Relaxed structures from a DFT study of a free-standing (10-10) film of 12 cation layers cut from α (corundum, R-3c) Al2O3; indexed on a 4.8 × 4.8 × 13.0 Å cell, with 2 × (O added as a peroxide) on each face per 62 Å² cell

They can include metastable forms, forms that only their symmetry keeps from distorting, and reference structures, such as a clean host or a free molecule. Many lattices were held, and may come from another functional. Learned potentials proposed many of the starting structures, and made any amorphous part.

A film (48 Al and 76 O atoms), relaxed in r2SCAN+rVV10:
124
Lattice="4.7496 0 0 0 12.9631 0 0 0 30.9" pbc="T T F"
O 1.906 6.101 6.993
O 2.855 12.582 6.993
O 2.938 2.898 7.178
O 1.82 9.38 7.18
Al 2.441 1.302 7.688
Al 2.32 7.784 7.688
O 0.83 5.371 7.767
O 3.932 11.852 7.767
Al 2.299 4.305 7.946
Al 2.461 10.787 7.946
O 0.72 1.186 8.068
O 4.041 7.668 8.067
O 3.241 5.214 9.153
Al 4.687 6.275 9.18
O 1.522 11.696 9.154
Al 0.075 12.756 9.181
O 3.317 1.155 9.277
O 1.445 7.636 9.278
Al 0.055 2.326 9.357
O 1.558 3.324 9.409
Al 4.707 8.808 9.356
O 3.205 9.806 9.409
O 0.773 1.067 10.567
Al 2.384 4.576 10.641
O 3.989 7.549 10.567
Al 2.38 11.057 10.641
Al 2.398 1.93 10.697
O 3.837 3.205 10.664
O 0.745 5.445 10.73
Al 2.365 8.411 10.696
O 0.926 9.686 10.663
O 4.018 11.927 10.73
O 1.659 3.245 11.919
O 3.104 9.726 11.919
Al 0.005 0.225 12.012
Al 0.011 4.084 12.013
O 3.306 5.392 12.02
Al 0.009 6.707 12.012
Al 0.003 10.566 12.013
O 1.457 11.874 12.02
O 3.114 1.076 12.15
O 1.649 7.558 12.15
O 0.738 5.394 13.275
O 4.026 11.876 13.274
O 0.927 1.073 13.393
Al 2.384 2.399 13.407
Al 2.385 6.237 13.394
O 3.837 7.555 13.393
Al 2.38 8.881 13.407
Al 2.378 12.719 13.394
O 4.033 3.239 13.504
O 0.731 9.72 13.503
O 3.109 1.077 14.657
O 1.654 7.558 14.657
Al 0.008 1.914 14.762
O 1.462 3.237 14.77
Al 0.007 4.555 14.76
Al 0.007 8.396 14.762
O 3.302 9.718 14.77
Al 0.007 11.036 14.76
O 3.11 5.397 14.875
O 1.654 11.878 14.875
O 4.028 3.237 16.025
O 0.736 9.718 16.024
Al 2.383 0.238 16.138
Al 2.382 4.079 16.14
O 0.927 5.397 16.13
Al 2.381 6.72 16.138
Al 2.382 10.56 16.14
O 3.837 11.878 16.13
O 0.734 1.075 16.243
O 4.029 7.557 16.242
O 3.106 5.395 17.396
O 1.658 11.876 17.396
O 3.302 1.079 17.507
Al 0.004 2.396 17.506
Al 0.005 6.234 17.493
O 1.462 7.56 17.507
Al 0.011 8.878 17.506
Al 0.009 12.716 17.493
O 1.651 3.239 17.625
O 3.113 9.721 17.625
O 0.739 1.075 18.75
O 4.024 7.557 18.75
Al 2.38 1.926 18.888
O 3.832 3.241 18.88
Al 2.378 4.548 18.887
Al 2.384 8.407 18.888
O 0.932 9.722 18.88
Al 2.385 11.03 18.887
O 0.73 5.388 18.981
O 4.034 11.87 18.98
Al 0.023 0.221 20.204
O 1.643 3.187 20.17
O 3.302 5.428 20.236
Al 4.741 6.703 20.204
O 3.12 9.669 20.17
O 1.462 11.909 20.236
O 3.148 1.083 20.333
Al 0.005 4.056 20.259
O 1.615 7.565 20.333
Al 0.009 10.538 20.258
O 0.83 5.308 21.491
Al 2.333 6.306 21.543
O 3.933 11.79 21.49
Al 2.43 12.787 21.543
O 0.942 0.996 21.623
O 3.821 7.477 21.623
Al 2.45 2.357 21.72
O 3.897 3.418 21.747
Al 2.313 8.839 21.72
O 0.867 9.9 21.746
O 3.096 0.964 22.832
O 1.667 7.446 22.832
Al 0.088 4.327 22.954
Al 4.675 10.809 22.953
O 1.558 3.261 23.133
O 3.206 9.743 23.132
Al 0.067 0.849 23.213
Al 4.696 7.33 23.213
O 4.2 5.734 23.722
O 0.566 12.215 23.721
O 0.482 2.532 23.907
O 4.282 9.014 23.907

A film (48 Al and 76 O atoms), relaxed in r2SCAN+rVV10:
124
Lattice="4.7496 0 0 0 12.9631 0 0 0 30.9" pbc="T T F"
O 2.794 2.523 7.027
O 1.996 6.059 6.991
O 1.926 9.332 7.099
O 3.926 3.258 7.721
Al 2.379 7.746 7.683
O 3.395 12.222 7.652
Al 2.481 0.852 7.802
O 0.932 5.334 7.783
O 0.757 0.99 8.022
Al 2.423 4.272 8.013
Al 2.467 10.717 7.961
O 4.099 7.662 8.075
O 1.354 11.555 9.087
Al 4.696 12.689 9.116
Al 0.047 2.347 9.22
O 3.22 5.317 9.224
Al 4.735 6.262 9.186
O 3.335 1.152 9.318
O 1.484 7.658 9.274
O 1.618 3.286 9.359
Al 4.725 8.802 9.379
O 3.246 9.846 9.374
O 0.778 1.077 10.524
O 4.012 7.569 10.584
Al 2.327 11.043 10.628
Al 2.39 1.952 10.68
O 3.854 3.219 10.653
Al 2.408 4.585 10.665
O 0.762 5.444 10.73
Al 2.372 8.383 10.727
O 0.933 9.668 10.691
O 3.96 11.926 10.704
O 1.668 3.256 11.909
O 3.095 9.721 11.909
Al 4.748 0.255 11.963
Al 0.015 4.072 12.002
O 3.319 5.4 12.04
Al 0.011 6.698 12.028
Al 4.731 10.572 12.019
O 1.428 11.879 11.992
O 3.106 1.084 12.139
O 1.651 7.547 12.165
O 0.745 5.392 13.278
O 4.012 11.875 13.256
O 0.921 1.076 13.374
Al 2.386 2.4 13.397
Al 2.388 6.236 13.408
O 3.837 7.559 13.401
Al 2.375 8.882 13.416
Al 2.368 12.725 13.374
O 4.035 3.239 13.501
O 0.726 9.724 13.503
O 3.106 1.077 14.648
O 1.653 7.562 14.665
Al 0.006 1.912 14.752
O 1.464 3.235 14.765
Al 0.008 4.552 14.758
Al 0.004 8.4 14.769
O 3.297 9.723 14.769
Al 0 11.044 14.751
O 3.112 5.397 14.882
O 1.647 11.882 14.863
O 4.028 3.236 16.022
O 0.731 9.722 16.024
Al 2.38 0.241 16.128
Al 2.382 4.077 16.139
O 0.926 5.397 16.131
Al 2.38 6.72 16.144
Al 2.376 10.564 16.138
O 3.832 11.881 16.124
O 0.731 1.076 16.236
O 4.027 7.559 16.247
O 3.105 5.395 17.4
O 1.654 11.877 17.391
O 3.299 1.079 17.503
Al 0.002 2.397 17.502
Al 0.004 6.234 17.495
O 1.459 7.561 17.511
Al 0.008 8.88 17.508
Al 0.005 12.717 17.489
O 1.649 3.239 17.624
O 3.11 9.723 17.625
O 0.738 1.075 18.747
O 4.022 7.558 18.753
Al 2.378 1.926 18.885
O 3.83 3.24 18.879
Al 2.376 4.548 18.888
Al 2.382 8.409 18.891
O 0.929 9.724 18.881
Al 2.383 11.032 18.884
O 0.728 5.388 18.983
O 4.031 11.871 18.978
Al 0.021 0.222 20.201
O 1.641 3.187 20.17
O 3.3 5.428 20.238
Al 4.738 6.703 20.206
O 3.118 9.67 20.171
O 1.459 11.91 20.234
O 3.146 1.084 20.331
Al 0.003 4.056 20.259
O 1.613 7.566 20.336
Al 0.006 10.539 20.26
O 0.828 5.308 21.493
Al 2.331 6.306 21.545
O 3.931 11.79 21.491
Al 2.428 12.787 21.542
O 0.94 0.996 21.622
O 3.819 7.477 21.626
Al 2.448 2.357 21.72
O 3.895 3.417 21.748
Al 2.311 8.839 21.722
O 0.865 9.901 21.748
O 3.093 0.964 22.831
O 1.666 7.446 22.835
Al 0.086 4.326 22.955
Al 4.673 10.809 22.956
O 1.556 3.26 23.133
O 3.204 9.743 23.135
Al 0.065 0.848 23.213
Al 4.694 7.329 23.216
O 4.198 5.732 23.725
O 0.561 12.215 23.724
O 0.48 2.531 23.908
O 4.281 9.014 23.909

A film (48 Al and 76 O atoms), relaxed in r2SCAN+rVV10:
124
Lattice="4.7496 0 0 0 12.9631 0 0 0 30.9" pbc="T T F"
O 2.784 2.494 7.005
O 1.964 8.974 7.005
O 1.58 5.682 7.381
O 3.161 12.163 7.369
Al 2.447 0.782 7.745
O 3.925 3.242 7.671
Al 2.303 7.264 7.747
O 0.824 9.723 7.672
O 0.724 1.005 8.036
Al 2.437 4.254 7.971
O 4.026 7.486 8.034
Al 2.312 10.737 7.968
Al 0.016 2.38 9.16
O 3.283 5.257 9.225
Al 4.734 8.861 9.161
O 1.469 11.74 9.226
O 3.317 1.117 9.282
O 1.571 3.339 9.3
Al 4.705 6.309 9.276
O 1.434 7.6 9.283
O 3.18 9.822 9.299
Al 0.05 12.793 9.282
O 0.753 1.101 10.549
O 3.999 7.582 10.547
O 3.834 3.197 10.632
Al 2.405 4.57 10.647
O 0.918 9.679 10.633
Al 2.348 11.051 10.647
Al 2.393 1.927 10.668
O 0.768 5.438 10.722
Al 2.359 8.409 10.668
O 3.984 11.92 10.723
O 1.66 3.25 11.881
O 3.093 9.732 11.881
Al 4.747 0.246 12.012
Al 0.006 4.074 11.983
O 3.318 5.399 12.017
Al 0.005 6.728 12.01
Al 4.746 10.555 11.983
O 1.435 11.881 12.018
O 3.101 1.079 12.137
O 1.652 7.561 12.136
O 0.741 5.398 13.257
O 4.012 11.88 13.257
O 0.921 1.085 13.383
Al 2.38 2.404 13.385
Al 2.383 6.242 13.382
O 3.832 7.567 13.382
Al 2.373 8.886 13.385
Al 2.37 12.724 13.383
O 4.029 3.243 13.484
O 0.723 9.724 13.484
O 3.104 1.084 14.644
O 1.649 7.565 14.643
O 1.46 3.245 14.75
Al 0.005 4.563 14.739
O 3.293 9.727 14.75
Al 4.748 11.044 14.739
Al 0.001 1.924 14.751
Al 0.002 8.405 14.751
O 3.109 5.404 14.862
O 1.644 11.886 14.862
O 4.025 3.244 16.009
O 0.728 9.725 16.009
Al 2.377 0.245 16.124
Al 2.379 4.086 16.124
O 0.923 5.403 16.115
Al 2.376 6.727 16.124
Al 2.374 10.567 16.124
O 3.83 11.885 16.115
O 0.729 1.083 16.23
O 4.024 7.565 16.229
O 3.101 5.401 17.383
O 1.652 11.883 17.383
O 3.297 1.086 17.494
Al 4.749 2.404 17.493
Al 0.001 6.241 17.479
O 1.456 7.567 17.494
Al 0.004 8.885 17.492
Al 0.003 12.722 17.479
O 1.647 3.246 17.611
O 3.106 9.728 17.611
O 0.735 1.082 18.737
O 4.018 7.564 18.737
Al 2.375 1.933 18.875
O 3.827 3.248 18.867
Al 2.373 4.555 18.873
Al 2.378 8.414 18.875
O 0.926 9.729 18.867
Al 2.38 11.037 18.873
O 0.725 5.395 18.967
O 4.029 11.877 18.967
Al 0.018 0.228 20.19
O 1.638 3.194 20.157
Al 0 4.063 20.247
O 3.297 5.434 20.223
Al 4.735 6.71 20.19
O 3.115 9.675 20.157
Al 0.004 10.545 20.246
O 1.457 11.916 20.223
O 3.143 1.09 20.321
O 1.61 7.572 20.32
O 0.826 5.314 21.478
Al 2.328 6.313 21.53
O 3.928 11.796 21.479
Al 2.425 12.794 21.53
O 0.937 1.002 21.611
O 3.817 7.483 21.611
Al 2.445 2.364 21.708
O 3.892 3.425 21.735
Al 2.309 8.845 21.708
O 0.862 9.906 21.735
O 3.091 0.97 22.82
O 1.663 7.452 22.82
Al 0.084 4.333 22.942
Al 4.67 10.815 22.942
O 1.553 3.267 23.121
O 3.201 9.749 23.121
Al 0.062 0.854 23.2
Al 4.692 7.336 23.201
O 4.197 5.74 23.711
O 0.56 12.221 23.71
O 0.477 2.538 23.895
O 4.278 9.02 23.895
